Relaxed structures from a DFT study of an adlayer of PF3 on Al/Ni-terminated NiAl(110)

They can include metastable forms and reference structures, such as a clean host or a free molecule. Learned potentials proposed many of the starting structures, and made any amorphous part.

A slab (Al32F3Ni32P), relaxed in rev-vdW-DF2 with the first 32 atoms held:
68
Lattice="9.9787 0 0 -3.3262 9.408 0 0 0 22.5" pbc="T T F"
Ni 0 0 6
Al 2.495 0 6
Ni 4.989 0 6
Al 7.484 0 6
Al -0.832 2.352 6
Ni 1.663 2.352 6
Al 4.158 2.352 6
Ni 6.652 2.352 6
Ni -1.663 4.704 6
Al 0.832 4.704 6
Ni 3.326 4.704 6
Al 5.821 4.704 6
Al -2.495 7.056 6
Ni 0 7.056 6
Al 2.495 7.056 6
Ni 4.989 7.056 6
Al 0.832 1.176 8.037
Ni 3.326 1.176 8.037
Al 5.821 1.176 8.037
Ni 8.316 1.176 8.037
Ni 0 3.528 8.037
Al 2.495 3.528 8.037
Ni 4.989 3.528 8.037
Al 7.484 3.528 8.037
Al -0.832 5.88 8.037
Ni 1.663 5.88 8.037
Al 4.158 5.88 8.037
Ni 6.653 5.88 8.037
Ni -1.663 8.232 8.037
Al 0.832 8.232 8.037
Ni 3.326 8.232 8.037
Al 5.821 8.232 8.037
Al 2.489 0.001 10.05
Ni 1.662 2.363 10.025
Al 4.162 2.351 10.05
Ni -1.654 4.709 10.023
Ni 3.332 4.7 10.029
Al 5.824 4.7 10.05
Ni -0.006 7.06 10.03
Ni 4.978 7.053 10.025
Al 7.481 7.061 10.05
Ni 1.661 9.398 10.022
Al 7.491 0.011 10.095
Ni 9.955 0.016 10.068
Ni 6.674 2.337 10.073
Al 9.139 2.342 10.095
Al 0.838 4.714 10.052
Al 2.488 7.047 10.053
Ni 3.326 1.176 11.974
Ni 4.994 3.525 11.972
Ni 0.028 3.568 11.966
Ni 1.663 5.88 11.991
Ni 6.652 5.88 11.974
Ni -1.665 8.233 11.975
Ni 3.299 8.194 11.967
Al 0.872 1.185 12.119
Al 5.78 1.161 12.121
Al 7.485 3.57 12.122
Al 5.826 8.19 12.117
Ni 8.319 1.174 12.235
Al 2.505 3.532 12.172
Al -0.831 5.89 12.172
Al 4.157 5.869 12.172
Al 0.823 8.229 12.172
P 8.318 1.162 14.32
F -0.456 1.81 15.122
F 7.149 1.867 15.13
F 4.961 9.192 15.106

A slab (Al32F3Ni32P), relaxed in rev-vdW-DF2 with the first 32 atoms held:
68
Lattice="9.9787 0 0 -3.3262 9.408 0 0 0 22.5" pbc="T T F"
Ni 0 0 6
Al 2.495 0 6
Ni 4.989 0 6
Al 7.484 0 6
Al -0.832 2.352 6
Ni 1.663 2.352 6
Al 4.158 2.352 6
Ni 6.652 2.352 6
Ni -1.663 4.704 6
Al 0.832 4.704 6
Ni 3.326 4.704 6
Al 5.821 4.704 6
Al -2.495 7.056 6
Ni 0 7.056 6
Al 2.495 7.056 6
Ni 4.989 7.056 6
Al 0.832 1.176 8.037
Ni 3.326 1.176 8.037
Al 5.821 1.176 8.037
Ni 8.316 1.176 8.037
Ni 0 3.528 8.037
Al 2.495 3.528 8.037
Ni 4.989 3.528 8.037
Al 7.484 3.528 8.037
Al -0.832 5.88 8.037
Ni 1.663 5.88 8.037
Al 4.158 5.88 8.037
Ni 6.653 5.88 8.037
Ni -1.663 8.232 8.037
Al 0.832 8.232 8.037
Ni 3.326 8.232 8.037
Al 5.821 8.232 8.037
Ni 0.009 0.003 10.025
Ni 6.642 2.348 10.023
Al -0.834 2.356 10.05
Ni 1.658 2.357 10.03
Al 0.826 4.706 10.05
Ni 3.326 4.693 10.023
Ni -0.001 7.066 10.025
Al 2.499 7.056 10.05
Ni 1.669 9.405 10.03
Al 4.161 9.403 10.05
Al 2.502 0.01 10.051
Al 4.152 2.344 10.054
Al 5.829 4.716 10.095
Ni 8.293 4.72 10.071
Ni 5.011 7.041 10.07
Al 7.476 7.045 10.097
Ni 3.326 1.176 11.991
Ni 8.315 1.175 11.974
Ni -0.003 3.531 11.973
Ni 4.965 3.494 11.97
Ni 1.661 5.88 11.974
Ni 3.329 8.231 11.973
Ni -1.633 8.275 11.964
Al 7.486 3.483 12.117
Al -0.794 5.893 12.124
Al 4.114 5.868 12.117
Al 5.819 8.272 12.124
Al 0.831 1.188 12.171
Al 5.82 1.167 12.173
Al 2.486 3.525 12.173
Ni 6.651 5.881 12.24
Al 0.842 8.236 12.171
P 6.629 5.85 14.324
F 7.233 4.609 15.109
F 5.248 5.91 15.107
F 7.367 6.978 15.156

A slab (Al32F6Ni32P2), relaxed in rev-vdW-DF2 with the first 32 atoms held:
72
Lattice="9.9787 0 0 -3.3262 9.408 0 0 0 22.5" pbc="T T F"
Ni 0 0 6
Al 2.495 0 6
Ni 4.989 0 6
Al 7.484 0 6
Al -0.832 2.352 6
Ni 1.663 2.352 6
Al 4.158 2.352 6
Ni 6.652 2.352 6
Ni -1.663 4.704 6
Al 0.832 4.704 6
Ni 3.326 4.704 6
Al 5.821 4.704 6
Al -2.495 7.056 6
Ni 0 7.056 6
Al 2.495 7.056 6
Ni 4.989 7.056 6
Al 0.832 1.176 8.037
Ni 3.326 1.176 8.037
Al 5.821 1.176 8.037
Ni 8.316 1.176 8.037
Ni 0 3.528 8.037
Al 2.495 3.528 8.037
Ni 4.989 3.528 8.037
Al 7.484 3.528 8.037
Al -0.832 5.88 8.037
Ni 1.663 5.88 8.037
Al 4.158 5.88 8.037
Ni 6.653 5.88 8.037
Ni -1.663 8.232 8.037
Al 0.832 8.232 8.037
Ni 3.326 8.232 8.037
Al 5.821 8.232 8.037
Al 2.496 0.011 10.043
Al 4.155 2.343 10.045
Ni 1.659 2.366 10.026
Al 0.833 4.715 10.043
Ni 3.33 4.691 10.023
Al 2.492 7.047 10.045
Ni -0.005 7.07 10.027
Ni 1.668 9.395 10.024
Al 7.495 0.009 10.087
Ni 9.967 0.018 10.062
Ni 6.661 2.333 10.059
Al 9.138 2.343 10.088
Al 5.832 4.712 10.087
Ni 8.304 4.721 10.061
Ni 4.998 7.037 10.059
Al 7.474 7.047 10.088
Ni 3.326 1.176 11.984
Ni 4.969 3.493 11.96
Ni 0.026 3.57 11.958
Ni 1.662 5.88 11.984
Ni 3.306 8.197 11.96
Ni -1.637 8.273 11.957
Al 0.872 1.196 12.131
Al 5.777 1.157 12.127
Al 7.487 3.52 12.08
Al -0.793 5.899 12.132
Al 4.113 5.86 12.126
Al 5.824 8.224 12.081
Ni 8.318 1.173 12.243
Al 2.497 3.529 12.186
Ni 6.654 5.876 12.243
Al 0.834 8.232 12.186
P 8.304 1.123 14.327
P 6.632 5.824 14.327
F 6.939 1.286 15.118
F 7.04 4.489 15.087
F 5.283 6.084 15.119
F 5.482 9.231 15.09
F 9.144 2.171 15.162
F 7.547 6.807 15.163

A slab (Al32F6Ni32P2), relaxed in rev-vdW-DF2 with the first 32 atoms held:
72
Lattice="9.9787 0 0 -3.3262 9.408 0 0 0 22.5" pbc="T T F"
Ni 0 0 6
Al 2.495 0 6
Ni 4.989 0 6
Al 7.484 0 6
Al -0.832 2.352 6
Ni 1.663 2.352 6
Al 4.158 2.352 6
Ni 6.652 2.352 6
Ni -1.663 4.704 6
Al 0.832 4.704 6
Ni 3.326 4.704 6
Al 5.821 4.704 6
Al -2.495 7.056 6
Ni 0 7.056 6
Al 2.495 7.056 6
Ni 4.989 7.056 6
Al 0.832 1.176 8.037
Ni 3.326 1.176 8.037
Al 5.821 1.176 8.037
Ni 8.316 1.176 8.037
Ni 0 3.528 8.037
Al 2.495 3.528 8.037
Ni 4.989 3.528 8.037
Al 7.484 3.528 8.037
Al -0.832 5.88 8.037
Ni 1.663 5.88 8.037
Al 4.158 5.88 8.037
Ni 6.653 5.88 8.037
Ni -1.663 8.232 8.037
Al 0.832 8.232 8.037
Ni 3.326 8.232 8.037
Al 5.821 8.232 8.037
Al 2.496 0.011 10.043
Al 4.155 2.343 10.045
Ni 1.658 2.366 10.027
Al 0.833 4.715 10.043
Ni 3.331 4.691 10.024
Al 2.492 7.047 10.045
Ni -0.005 7.07 10.027
Ni 1.668 9.395 10.023
Al 7.495 0.008 10.087
Ni 9.967 0.017 10.062
Ni 6.661 2.333 10.059
Al 9.138 2.343 10.088
Al 5.832 4.712 10.087
Ni 8.304 4.721 10.062
Ni 4.998 7.037 10.059
Al 7.475 7.047 10.088
Ni 3.325 1.176 11.984
Ni 4.97 3.493 11.96
Ni 0.026 3.569 11.957
Ni 1.662 5.88 11.984
Ni 3.306 8.197 11.96
Ni -1.637 8.273 11.957
Al 0.872 1.195 12.131
Al 5.777 1.156 12.126
Al 7.488 3.52 12.081
Al -0.791 5.899 12.131
Al 4.114 5.861 12.127
Al 5.825 8.224 12.081
Ni 8.318 1.172 12.243
Al 2.497 3.528 12.186
Ni 6.655 5.876 12.243
Al 0.834 8.232 12.186
P 8.3 1.12 14.327
P 6.64 5.825 14.327
F 6.942 1.335 15.118
F 7.102 4.509 15.087
F 5.282 6.032 15.12
F 5.425 9.207 15.087
F 9.18 2.132 15.164
F 7.515 6.844 15.161

A slab (Al32F6Ni32P2), relaxed in rev-vdW-DF2 with the first 32 atoms held:
72
Lattice="9.9787 0 0 -3.3262 9.408 0 0 0 22.5" pbc="T T F"
Ni 0 0 6
Al 2.495 0 6
Ni 4.989 0 6
Al 7.484 0 6
Al -0.832 2.352 6
Ni 1.663 2.352 6
Al 4.158 2.352 6
Ni 6.652 2.352 6
Ni -1.663 4.704 6
Al 0.832 4.704 6
Ni 3.326 4.704 6
Al 5.821 4.704 6
Al -2.495 7.056 6
Ni 0 7.056 6
Al 2.495 7.056 6
Ni 4.989 7.056 6
Al 0.832 1.176 8.037
Ni 3.326 1.176 8.037
Al 5.821 1.176 8.037
Ni 8.316 1.176 8.037
Ni 0 3.528 8.037
Al 2.495 3.528 8.037
Ni 4.989 3.528 8.037
Al 7.484 3.528 8.037
Al -0.832 5.88 8.037
Ni 1.663 5.88 8.037
Al 4.158 5.88 8.037
Ni 6.653 5.88 8.037
Ni -1.663 8.232 8.037
Al 0.832 8.232 8.037
Ni 3.326 8.232 8.037
Al 5.821 8.232 8.037
Al 2.496 0.011 10.043
Al 4.155 2.344 10.045
Ni 1.658 2.366 10.027
Al 0.833 4.715 10.043
Ni 3.331 4.691 10.024
Al 2.492 7.048 10.045
Ni -0.005 7.071 10.026
Ni 1.667 9.395 10.023
Al 7.495 0.008 10.088
Ni 9.967 0.017 10.061
Ni 6.661 2.333 10.059
Al 9.137 2.343 10.088
Al 5.832 4.713 10.088
Ni 8.304 4.722 10.062
Ni 4.998 7.037 10.058
Al 7.475 7.047 10.088
Ni 3.325 1.176 11.984
Ni 4.969 3.493 11.96
Ni 0.026 3.57 11.957
Ni 1.663 5.88 11.984
Ni 3.306 8.197 11.961
Ni -1.637 8.274 11.957
Al 0.87 1.196 12.131
Al 5.777 1.156 12.127
Al 7.487 3.52 12.081
Al -0.791 5.9 12.131
Al 4.115 5.861 12.128
Al 5.824 8.224 12.081
Ni 8.317 1.172 12.244
Al 2.497 3.529 12.187
Ni 6.657 5.876 12.244
Al 0.834 8.233 12.187
P 8.299 1.12 14.328
P 6.646 5.825 14.328
F 6.948 1.369 15.121
F 7.129 4.515 15.088
F 5.286 6.01 15.122
F 5.39 9.195 15.087
F 9.207 2.108 15.163
F 7.506 6.857 15.162

A slab (Al32F9Ni32P3), relaxed in rev-vdW-DF2 with the first 32 atoms held:
76
Lattice="9.9787 0 0 -3.3262 9.408 0 0 0 22.5" pbc="T T F"
Ni 0 0 6
Al 2.495 0 6
Ni 4.989 0 6
Al 7.484 0 6
Al -0.832 2.352 6
Ni 1.663 2.352 6
Al 4.158 2.352 6
Ni 6.652 2.352 6
Ni -1.663 4.704 6
Al 0.832 4.704 6
Ni 3.326 4.704 6
Al 5.821 4.704 6
Al -2.495 7.056 6
Ni 0 7.056 6
Al 2.495 7.056 6
Ni 4.989 7.056 6
Al 0.832 1.176 8.037
Ni 3.326 1.176 8.037
Al 5.821 1.176 8.037
Ni 8.316 1.176 8.037
Ni 0 3.528 8.037
Al 2.495 3.528 8.037
Ni 4.989 3.528 8.037
Al 7.484 3.528 8.037
Al -0.832 5.88 8.037
Ni 1.663 5.88 8.037
Al 4.158 5.88 8.037
Ni 6.653 5.88 8.037
Ni -1.663 8.232 8.037
Al 0.832 8.232 8.037
Ni 3.326 8.232 8.037
Al 5.821 8.232 8.037
Al 2.496 0.004 10.035
Al 4.154 2.348 10.036
Ni 1.649 2.36 10.021
Ni 8.309 4.707 10.048
Ni 4.994 7.052 10.05
Ni 1.673 9.398 10.021
Al 7.499 0.02 10.08
Ni 9.971 0.013 10.057
Ni 6.657 2.341 10.057
Al 9.132 2.334 10.083
Al 0.844 4.726 10.08
Ni 3.313 4.706 10.056
Al 5.83 4.718 10.081
Al 2.481 7.037 10.083
Al 7.475 7.045 10.08
Ni 0.013 7.054 10.057
Ni 0.002 3.536 11.945
Ni 3.33 8.238 11.945
Ni 3.322 1.174 11.974
Ni 4.968 3.501 11.952
Ni -1.64 8.268 11.953
Al 0.868 1.184 12.142
Al 5.773 1.17 12.134
Al 2.502 3.483 12.135
Al 7.479 3.522 12.087
Al -0.838 5.89 12.084
Al 4.149 5.875 12.088
Al 5.829 8.233 12.085
Al 0.824 8.271 12.141
Ni 8.311 1.177 12.256
Ni 1.66 5.879 12.256
Ni 6.65 5.882 12.26
P 8.278 1.135 14.338
P 1.62 5.837 14.338
P 6.622 5.843 14.342
F 6.939 1.458 15.121
F 7.185 4.577 15.114
F 2.365 4.682 15.127
F 0.23 5.718 15.095
F 5.239 5.938 15.114
F 5.299 9.197 15.104
F 9.232 2.084 15.171
F 7.391 6.942 15.174
F 2.192 7.052 15.173

A slab (Al32F9Ni32P3), relaxed in rev-vdW-DF2 with the first 32 atoms held:
76
Lattice="9.9787 0 0 -3.3262 9.408 0 0 0 22.5" pbc="T T F"
Ni 0 0 6
Al 2.495 0 6
Ni 4.989 0 6
Al 7.484 0 6
Al -0.832 2.352 6
Ni 1.663 2.352 6
Al 4.158 2.352 6
Ni 6.652 2.352 6
Ni -1.663 4.704 6
Al 0.832 4.704 6
Ni 3.326 4.704 6
Al 5.821 4.704 6
Al -2.495 7.056 6
Ni 0 7.056 6
Al 2.495 7.056 6
Ni 4.989 7.056 6
Al 0.832 1.176 8.037
Ni 3.326 1.176 8.037
Al 5.821 1.176 8.037
Ni 8.316 1.176 8.037
Ni 0 3.528 8.037
Al 2.495 3.528 8.037
Ni 4.989 3.528 8.037
Al 7.484 3.528 8.037
Al -0.832 5.88 8.037
Ni 1.663 5.88 8.037
Al 4.158 5.88 8.037
Ni 6.653 5.88 8.037
Ni -1.663 8.232 8.037
Al 0.832 8.232 8.037
Ni 3.326 8.232 8.037
Al 5.821 8.232 8.037
Al 7.486 0.003 10.036
Al 9.145 2.348 10.036
Ni 6.639 2.359 10.021
Ni 3.321 4.707 10.049
Ni 0.005 7.051 10.048
Ni -3.315 9.398 10.021
Al 2.51 0.02 10.08
Ni 4.983 0.011 10.057
Ni 1.669 2.341 10.056
Al 4.144 2.333 10.083
Al 0.841 4.717 10.081
Al 5.835 4.725 10.08
Ni 8.304 4.705 10.056
Al 2.487 7.044 10.081
Al 7.471 7.037 10.083
Ni 5.002 7.053 10.057
Ni 4.993 3.535 11.946
Ni -1.657 8.237 11.946
Ni 8.314 1.173 11.974
Ni -0.019 3.499 11.953
Ni 3.351 8.266 11.954
Al 0.786 1.169 12.135
Al 5.86 1.183 12.141
Al 2.491 3.519 12.087
Al 7.494 3.483 12.135
Al -0.837 5.874 12.087
Al 4.154 5.888 12.086
Al 0.841 8.23 12.087
Al 5.815 8.27 12.141
Ni 3.325 1.174 12.257
Ni 1.664 5.878 12.262
Ni 6.652 5.878 12.257
P 3.298 1.13 14.337
P 1.633 5.83 14.343
P 6.621 5.84 14.337
F 1.949 1.409 15.121
F 2.203 4.563 15.11
F 7.308 4.646 15.122
F 5.23 5.794 15.102
F 0.247 5.91 15.111
F 0.362 9.202 15.101
F 4.222 2.107 15.17
F 2.392 6.931 15.181
F 7.261 7.023 15.169

A slab (Al32F9Ni32P3), relaxed in rev-vdW-DF2 with the first 32 atoms held:
76
Lattice="9.9787 0 0 -3.3262 9.408 0 0 0 22.5" pbc="T T F"
Ni 0 0 6
Al 2.495 0 6
Ni 4.989 0 6
Al 7.484 0 6
Al -0.832 2.352 6
Ni 1.663 2.352 6
Al 4.158 2.352 6
Ni 6.652 2.352 6
Ni -1.663 4.704 6
Al 0.832 4.704 6
Ni 3.326 4.704 6
Al 5.821 4.704 6
Al -2.495 7.056 6
Ni 0 7.056 6
Al 2.495 7.056 6
Ni 4.989 7.056 6
Al 0.832 1.176 8.037
Ni 3.326 1.176 8.037
Al 5.821 1.176 8.037
Ni 8.316 1.176 8.037
Ni 0 3.528 8.037
Al 2.495 3.528 8.037
Ni 4.989 3.528 8.037
Al 7.484 3.528 8.037
Al -0.832 5.88 8.037
Ni 1.663 5.88 8.037
Al 4.158 5.88 8.037
Ni 6.653 5.88 8.037
Ni -1.663 8.232 8.037
Al 0.832 8.232 8.037
Ni 3.326 8.232 8.037
Al 5.821 8.232 8.037
Al 2.497 0.003 10.035
Al 4.155 2.348 10.036
Ni 1.65 2.359 10.021
Ni 8.31 4.707 10.049
Ni 4.995 7.051 10.049
Ni 1.674 9.398 10.021
Al 7.5 0.02 10.08
Ni 9.972 0.012 10.057
Ni 6.658 2.34 10.056
Al 9.134 2.333 10.083
Al 0.845 4.725 10.08
Ni 3.314 4.705 10.056
Al 5.831 4.717 10.081
Al 2.482 7.037 10.083
Al 7.476 7.045 10.08
Ni 0.014 7.053 10.057
Ni 0.004 3.535 11.945
Ni 3.333 8.237 11.945
Ni 3.324 1.173 11.974
Ni 4.97 3.5 11.953
Ni -1.638 8.266 11.953
Al 0.87 1.183 12.142
Al 5.775 1.169 12.135
Al 2.504 3.482 12.135
Al 7.481 3.52 12.087
Al -0.834 5.888 12.085
Al 4.152 5.874 12.087
Al 5.831 8.231 12.085
Al 0.826 8.27 12.142
Ni 8.314 1.175 12.257
Ni 1.664 5.878 12.257
Ni 6.654 5.88 12.261
P 8.286 1.133 14.339
P 1.635 5.839 14.339
P 6.627 5.839 14.343
F 6.94 1.424 15.124
F 7.193 4.573 15.115
F 2.344 4.659 15.124
F 0.247 5.771 15.106
F 5.244 5.929 15.116
F 5.34 9.204 15.105
F 9.217 2.104 15.17
F 7.394 6.939 15.176
F 2.257 7.034 15.169

A slab (Al32F9Ni32P3), relaxed in rev-vdW-DF2 with the first 32 atoms held:
76
Lattice="9.9787 0 0 -3.3262 9.408 0 0 0 22.5" pbc="T T F"
Ni 0 0 6
Al 2.495 0 6
Ni 4.989 0 6
Al 7.484 0 6
Al -0.832 2.352 6
Ni 1.663 2.352 6
Al 4.158 2.352 6
Ni 6.652 2.352 6
Ni -1.663 4.704 6
Al 0.832 4.704 6
Ni 3.326 4.704 6
Al 5.821 4.704 6
Al -2.495 7.056 6
Ni 0 7.056 6
Al 2.495 7.056 6
Ni 4.989 7.056 6
Al 0.832 1.176 8.037
Ni 3.326 1.176 8.037
Al 5.821 1.176 8.037
Ni 8.316 1.176 8.037
Ni 0 3.528 8.037
Al 2.495 3.528 8.037
Ni 4.989 3.528 8.037
Al 7.484 3.528 8.037
Al -0.832 5.88 8.037
Ni 1.663 5.88 8.037
Al 4.158 5.88 8.037
Ni 6.653 5.88 8.037
Ni -1.663 8.232 8.037
Al 0.832 8.232 8.037
Ni 3.326 8.232 8.037
Al 5.821 8.232 8.037
Ni 9.966 0.007 10.021
Ni 6.646 2.355 10.049
Ni 3.331 4.699 10.049
Ni 0.011 7.046 10.021
Al -2.493 7.059 10.035
Al -0.834 9.404 10.036
Al -0.818 2.373 10.08
Ni 1.651 2.353 10.056
Al 4.168 2.365 10.081
Ni -1.65 4.702 10.057
Al 0.819 4.685 10.083
Al 5.813 4.692 10.08
Al 2.51 7.076 10.08
Ni 4.983 7.068 10.057
Ni 1.669 9.396 10.056
Al 4.144 9.39 10.083
Ni 8.319 1.183 11.945
Ni 1.669 5.886 11.945
Ni 3.307 1.148 11.953
Ni 6.677 5.914 11.954
Ni -1.665 8.229 11.974
Al 0.841 1.13 12.135
Al 5.817 1.168 12.087
Al 2.489 3.522 12.087
Al 7.481 3.537 12.086
Al -0.837 5.918 12.141
Al 4.167 5.879 12.085
Al 0.785 8.225 12.135
Al 5.859 8.239 12.142
Ni 0 3.526 12.257
Ni 4.99 3.528 12.261
Ni 3.324 8.231 12.257
P -0.027 3.489 14.339
P 4.962 3.487 14.343
P 3.295 8.188 14.339
F 5.518 2.217 15.115
F 0.696 2.318 15.126
F 8.564 3.403 15.107
F 3.58 3.589 15.116
F 3.683 6.852 15.104
F 1.947 8.471 15.123
F 5.738 4.581 15.176
F 0.578 4.692 15.168
F 4.22 9.164 15.172

A slab (Al32F12Ni32P4), relaxed in rev-vdW-DF2 with the first 32 atoms held:
80
Lattice="9.9787 0 0 -3.3262 9.408 0 0 0 22.5" pbc="T T F"
Ni 0 0 6
Al 2.495 0 6
Ni 4.989 0 6
Al 7.484 0 6
Al -0.832 2.352 6
Ni 1.663 2.352 6
Al 4.158 2.352 6
Ni 6.652 2.352 6
Ni -1.663 4.704 6
Al 0.832 4.704 6
Ni 3.326 4.704 6
Al 5.821 4.704 6
Al -2.495 7.056 6
Ni 0 7.056 6
Al 2.495 7.056 6
Ni 4.989 7.056 6
Al 0.832 1.176 8.037
Ni 3.326 1.176 8.037
Al 5.821 1.176 8.037
Ni 8.316 1.176 8.037
Ni 0 3.528 8.037
Al 2.495 3.528 8.037
Ni 4.989 3.528 8.037
Al 7.484 3.528 8.037
Al -0.832 5.88 8.037
Ni 1.663 5.88 8.037
Al 4.158 5.88 8.037
Ni 6.653 5.88 8.037
Ni -1.663 8.232 8.037
Al 0.832 8.232 8.037
Ni 3.326 8.232 8.037
Al 5.821 8.232 8.037
Ni 4.987 0 10.043
Ni 9.977 0 10.044
Ni 1.663 2.35 10.045
Ni 6.653 2.35 10.044
Ni 3.324 4.704 10.044
Ni 8.313 4.704 10.043
Ni 0 7.054 10.044
Ni 4.99 7.054 10.044
Al 2.509 0.022 10.075
Al 7.499 0.022 10.075
Al 4.143 2.333 10.077
Al 9.133 2.332 10.077
Al 0.847 4.726 10.075
Al 5.836 4.726 10.075
Al 2.481 7.036 10.077
Al 7.469 7.037 10.077
Ni 0.004 3.535 11.941
Ni 4.993 3.535 11.941
Ni -1.659 8.239 11.941
Ni 3.33 8.239 11.941
Al 0.824 1.177 12.091
Al 5.814 1.177 12.088
Al 2.497 3.524 12.091
Al 7.486 3.523 12.088
Al -0.839 5.881 12.088
Al 4.15 5.881 12.091
Al 0.834 8.227 12.088
Al 5.823 8.227 12.091
Ni 3.325 1.175 12.282
Ni 8.313 1.175 12.282
Ni 1.66 5.88 12.282
Ni 6.651 5.879 12.282
P 3.303 1.129 14.359
P 8.273 1.138 14.359
P 1.62 5.845 14.359
P 6.627 5.829 14.359
F 1.92 1.172 15.134
F 6.893 1.297 15.125
F 2.118 4.555 15.135
F 7.238 4.581 15.124
F 5.244 5.867 15.133
F 0.24 6.005 15.125
F 0.585 9.289 15.127
F 5.446 9.256 15.134
F 9.088 2.202 15.193
F 4.035 2.252 15.191
F 2.436 6.909 15.193
F 7.356 6.952 15.194

A slab (Al32F12Ni32P4), relaxed in rev-vdW-DF2 with the first 32 atoms held:
80
Lattice="9.9787 0 0 -3.3262 9.408 0 0 0 22.5" pbc="T T F"
Ni 0 0 6
Al 2.495 0 6
Ni 4.989 0 6
Al 7.484 0 6
Al -0.832 2.352 6
Ni 1.663 2.352 6
Al 4.158 2.352 6
Ni 6.652 2.352 6
Ni -1.663 4.704 6
Al 0.832 4.704 6
Ni 3.326 4.704 6
Al 5.821 4.704 6
Al -2.495 7.056 6
Ni 0 7.056 6
Al 2.495 7.056 6
Ni 4.989 7.056 6
Al 0.832 1.176 8.037
Ni 3.326 1.176 8.037
Al 5.821 1.176 8.037
Ni 8.316 1.176 8.037
Ni 0 3.528 8.037
Al 2.495 3.528 8.037
Ni 4.989 3.528 8.037
Al 7.484 3.528 8.037
Al -0.832 5.88 8.037
Ni 1.663 5.88 8.037
Al 4.158 5.88 8.037
Ni 6.653 5.88 8.037
Ni -1.663 8.232 8.037
Al 0.832 8.232 8.037
Ni 3.326 8.232 8.037
Al 5.821 8.232 8.037
Ni 1.661 2.352 10.044
Ni 6.65 2.352 10.043
Ni -1.663 4.702 10.043
Ni 3.326 4.702 10.044
Ni -0.003 7.056 10.043
Ni 4.987 7.056 10.044
Ni -3.326 9.406 10.044
Ni 1.663 9.406 10.044
Al -0.817 2.374 10.076
Al 4.172 2.374 10.076
Al 0.817 4.684 10.077
Al 5.806 4.685 10.077
Al -2.48 7.078 10.076
Al 2.51 7.078 10.075
Al -0.846 9.389 10.077
Al 4.143 9.388 10.077
Ni 3.329 1.183 11.941
Ni 8.319 1.183 11.941
Ni 1.666 5.887 11.941
Ni 6.656 5.887 11.941
Al 0.833 1.171 12.091
Al 5.822 1.171 12.088
Al 2.487 3.529 12.091
Al 7.477 3.529 12.088
Al -0.83 5.875 12.088
Al 4.159 5.875 12.091
Al 0.824 8.233 12.088
Al 5.813 8.233 12.091
Ni -0.003 3.528 12.282
Ni 4.987 3.527 12.282
Ni -1.665 8.231 12.282
Ni 3.323 8.232 12.282
P -0.043 3.492 14.36
P 4.965 3.48 14.36
P -1.687 8.183 14.359
P 3.283 8.197 14.359
F 0.457 2.203 15.135
F 5.575 2.232 15.126
F 3.583 3.521 15.134
F 8.555 3.649 15.125
F -1.077 6.936 15.126
F 3.78 6.907 15.135
F 6.909 8.224 15.134
F 1.903 8.358 15.124
F 0.77 4.557 15.193
F 5.697 4.603 15.193
F -0.956 9.307 15.193
F 4.098 9.261 15.193

A slab (Al32F12Ni32P4), relaxed in rev-vdW-DF2 with the first 32 atoms held:
80
Lattice="9.9787 0 0 -3.3262 9.408 0 0 0 22.5" pbc="T T F"
Ni 0 0 6
Al 2.495 0 6
Ni 4.989 0 6
Al 7.484 0 6
Al -0.832 2.352 6
Ni 1.663 2.352 6
Al 4.158 2.352 6
Ni 6.652 2.352 6
Ni -1.663 4.704 6
Al 0.832 4.704 6
Ni 3.326 4.704 6
Al 5.821 4.704 6
Al -2.495 7.056 6
Ni 0 7.056 6
Al 2.495 7.056 6
Ni 4.989 7.056 6
Al 0.832 1.176 8.037
Ni 3.326 1.176 8.037
Al 5.821 1.176 8.037
Ni 8.316 1.176 8.037
Ni 0 3.528 8.037
Al 2.495 3.528 8.037
Ni 4.989 3.528 8.037
Al 7.484 3.528 8.037
Al -0.832 5.88 8.037
Ni 1.663 5.88 8.037
Al 4.158 5.88 8.037
Ni 6.653 5.88 8.037
Ni -1.663 8.232 8.037
Al 0.832 8.232 8.037
Ni 3.326 8.232 8.037
Al 5.821 8.232 8.037
Ni 4.987 0 10.043
Ni 9.976 0 10.043
Ni 1.664 2.35 10.044
Ni 6.653 2.35 10.044
Ni 3.324 4.704 10.043
Ni 8.313 4.704 10.044
Ni 0 7.054 10.044
Ni 4.99 7.054 10.043
Al 2.51 0.022 10.075
Al 7.499 0.022 10.075
Al 4.144 2.332 10.077
Al 9.133 2.332 10.077
Al 0.847 4.726 10.075
Al 5.836 4.726 10.075
Al 2.48 7.036 10.077
Al 7.47 7.036 10.077
Ni 0.004 3.534 11.941
Ni 4.993 3.535 11.94
Ni -1.659 8.239 11.941
Ni 3.33 8.239 11.94
Al 0.824 1.177 12.089
Al 5.814 1.177 12.09
Al 2.497 3.523 12.089
Al 7.487 3.522 12.091
Al -0.838 5.881 12.09
Al 4.151 5.881 12.089
Al 0.834 8.227 12.09
Al 5.823 8.226 12.089
Ni 3.324 1.176 12.282
Ni 8.314 1.174 12.282
Ni 1.662 5.879 12.282
Ni 6.651 5.879 12.282
P 3.287 1.138 14.359
P 8.287 1.125 14.359
P 1.637 5.836 14.359
P 6.617 5.837 14.359
F 6.903 1.193 15.131
F 1.905 1.272 15.126
F 2.22 4.577 15.129
F 7.147 4.558 15.131
F 0.255 5.908 15.133
F 5.235 5.963 15.128
F 0.483 9.264 15.134
F 5.544 9.274 15.126
F 4.084 2.216 15.193
F 9.038 2.234 15.195
F 2.391 6.946 15.191
F 7.409 6.918 15.194
